Relaxed structures: P63/mmc TaS2(0001) on I4/mmm ZrAl3(001)

5 cells of TaS2(0001) on 3 of ZrAl3(001), with [1-100] along [1-10]; the film is strained by +2.0% and −1.8% in the plane and −0.2% along its normal. The learned potential PET-MAD placed the film on the substrate, for up to three pairs of terminations. DFT then relaxed up to 6 Å on each side of the interface, with the rest of the substrate held and the rest of the film rigid, and the same atoms of each slab alone.

The interface (36 Al, 20 S, 10 Ta and 12 Zr atoms), relaxed in r2SCAN+rVV10:
78
Lattice="3.994 3.994 0 -7.988 3.994 0 0 0 40.32" pbc="T T F"
Al -0.006 1.996 7.054
Al -5.994 3.993 7.056
Al -2 3.993 7.056
Al 1.994 3.993 7.056
Al -4 5.99 7.054
Al -0.006 5.99 7.054
Al -3.999 3.994 9.159
Al -0.005 3.994 9.159
Al 3.989 3.994 9.159
Zr -2.001 1.996 9.255
Zr 1.993 1.996 9.255
Zr -2.001 5.99 9.255
Al -0.004 1.997 11.29
Al -5.995 3.994 11.289
Al -2.001 3.994 11.289
Al 1.994 3.994 11.289
Al -3.998 5.991 11.29
Al -0.003 5.99 11.29
Zr -1.997 1.997 13.308
Zr 1.997 1.997 13.308
Zr -1.997 5.991 13.308
Al 0 0 13.42
Al -3.994 3.994 13.42
Al 0 3.994 13.42
Al -3.994 1.997 15.561
Al 0 1.997 15.561
Al -5.991 3.994 15.561
Al -1.997 3.994 15.561
Al 1.997 3.994 15.561
Al -3.994 5.991 15.561
Al -1.993 2.002 17.711
Al 2 2.003 17.681
Al -1.993 5.994 17.682
Zr -7.981 3.995 17.798
Zr -3.994 4 17.795
Zr 0 3.996 17.793
Al -5.964 4.009 19.837
Al -3.972 6.013 19.836
Al 0.021 2.032 19.859
Al -1.967 4.013 19.859
Al 1.99 4.019 19.851
Al 0.023 5.979 19.856
Al -1.923 2.068 21.71
Al -5.954 5.987 21.753
Al -1.996 6.015 21.758
Zr 0.033 0.045 21.972
Zr -3.947 4.019 21.978
Zr 0.096 4.076 22.238
S 2.038 3.532 24.121
S -0.453 6.027 24.115
S -1.198 2.788 24.177
S -6.803 4.347 24.25
S -3.636 5.174 24.252
Ta 0.162 4.146 25.719
Ta -0.677 0.94 25.779
Ta -3.048 3.311 25.779
Ta -5.488 5.714 25.813
Ta -2.264 6.49 25.81
S -1.182 2.805 27.286
S 1.969 3.589 27.294
S -6.827 4.365 27.326
S -3.613 5.148 27.326
S -0.397 5.952 27.291
S -2.597 1.405 30.262
S 0.598 2.204 30.262
S -4.993 3.802 30.262
S -1.798 4.601 30.262
S -4.195 6.997 30.262
Ta -0.746 0.861 31.805
Ta -3.143 3.258 31.805
Ta 0.053 4.056 31.805
Ta -5.539 5.654 31.805
Ta -2.344 6.453 31.805
S -2.599 1.405 33.365
S 0.596 2.204 33.365
S -4.996 3.802 33.365
S -1.801 4.6 33.365
S -4.197 6.997 33.365

The strained slab of P63/mmc TaS2(0001) alone (20 S and 10 Ta atoms), relaxed in r2SCAN+rVV10:
30
Lattice="3.994 3.994 0 -7.988 3.994 0 0 0 22.4" pbc="T T F"
S -1.23 2.763 6.609
S 1.966 3.561 6.609
S -6.821 4.36 6.609
S -3.626 5.159 6.609
S -0.431 5.958 6.609
Ta -0.689 0.898 8.167
Ta -3.085 3.294 8.167
Ta 0.11 4.093 8.167
Ta -5.482 5.691 8.167
Ta -2.287 6.49 8.167
S -1.227 2.762 9.715
S 1.968 3.561 9.715
S -6.819 4.36 9.715
S -3.623 5.159 9.715
S -0.428 5.958 9.715
S -2.539 1.452 12.684
S 0.656 2.251 12.684
S -4.936 3.848 12.684
S -1.74 4.647 12.684
S -4.137 7.043 12.684
Ta -0.688 0.908 14.228
Ta -3.085 3.304 14.228
Ta 0.111 4.103 14.228
Ta -5.481 5.7 14.228
Ta -2.286 6.499 14.228
S -2.542 1.452 15.787
S 0.653 2.25 15.787
S -4.938 3.848 15.787
S -1.743 4.647 15.787
S -4.139 7.043 15.787

The interface (36 Al, 20 S, 10 Ta and 12 Zr atoms), relaxed in r2SCAN+rVV10:
78
Lattice="3.994 3.994 0 -7.988 3.994 0 0 0 40.32" pbc="T T F"
Al -2 1.998 7.075
Al 1.994 1.998 7.075
Al -2 5.992 7.075
Zr -3.996 3.992 7.247
Zr -0.002 3.992 7.247
Zr 3.992 3.992 7.247
Al -3.994 1.996 9.202
Al 0 1.996 9.202
Al -5.99 3.995 9.202
Al -1.996 3.995 9.202
Al 1.998 3.995 9.202
Al -3.994 5.99 9.202
Zr -7.984 3.992 11.219
Zr -3.99 3.992 11.219
Zr 0.004 3.992 11.219
Al -1.994 1.995 11.387
Al -5.988 5.989 11.387
Al -1.994 5.989 11.387
Al -3.994 1.997 13.477
Al 0 1.997 13.477
Al -5.991 3.994 13.477
Al -1.997 3.994 13.477
Al 1.997 3.994 13.477
Al -3.994 5.991 13.477
Al 0 0 15.619
Al -3.994 3.994 15.619
Al 0 3.994 15.619
Zr -1.997 1.997 15.731
Zr 1.997 1.997 15.731
Zr -1.997 5.991 15.731
Al -3.992 2.003 17.762
Al 0.006 1.996 17.759
Al -5.994 3.99 17.761
Al -1.999 4.002 17.76
Al 2.002 3.997 17.763
Al -4 5.99 17.761
Zr -1.976 2.026 19.815
Zr 1.985 1.993 19.83
Zr -2.001 5.981 19.833
Al -4.009 3.995 19.892
Al -3.999 7.978 19.893
Al 0.023 4.014 19.951
Al 0.024 1.914 21.915
Al -3.951 2.013 21.908
Al -5.917 3.941 21.933
Al -2.087 4.023 21.918
Al 2.013 4.039 21.904
Al -4.053 6.072 21.935
S 0.984 5.026 24.082
S 0.166 1.805 24.218
S -5.463 3.448 24.214
S -2.228 4.202 24.218
S -4.581 6.562 24.207
Ta -1.699 2.341 25.754
Ta 1.515 3.155 25.753
Ta -7.299 3.937 25.805
Ta -4.092 4.73 25.808
Ta -0.884 5.553 25.757
S 0.156 1.823 27.287
S -5.442 3.381 27.314
S -2.216 4.194 27.29
S 0.953 4.991 27.267
S -4.655 6.584 27.314
S -3.632 2.818 30.228
S -0.436 3.617 30.228
S 2.759 4.416 30.228
S -6.028 5.215 30.228
S -2.833 6.014 30.228
Ta -1.781 2.274 31.772
Ta 1.415 3.073 31.772
Ta -7.372 3.872 31.772
Ta -4.177 4.67 31.772
Ta -0.982 5.469 31.772
S -3.634 2.818 33.332
S -0.439 3.617 33.332
S 2.756 4.416 33.332
S -6.03 5.215 33.332
S -2.835 6.013 33.332
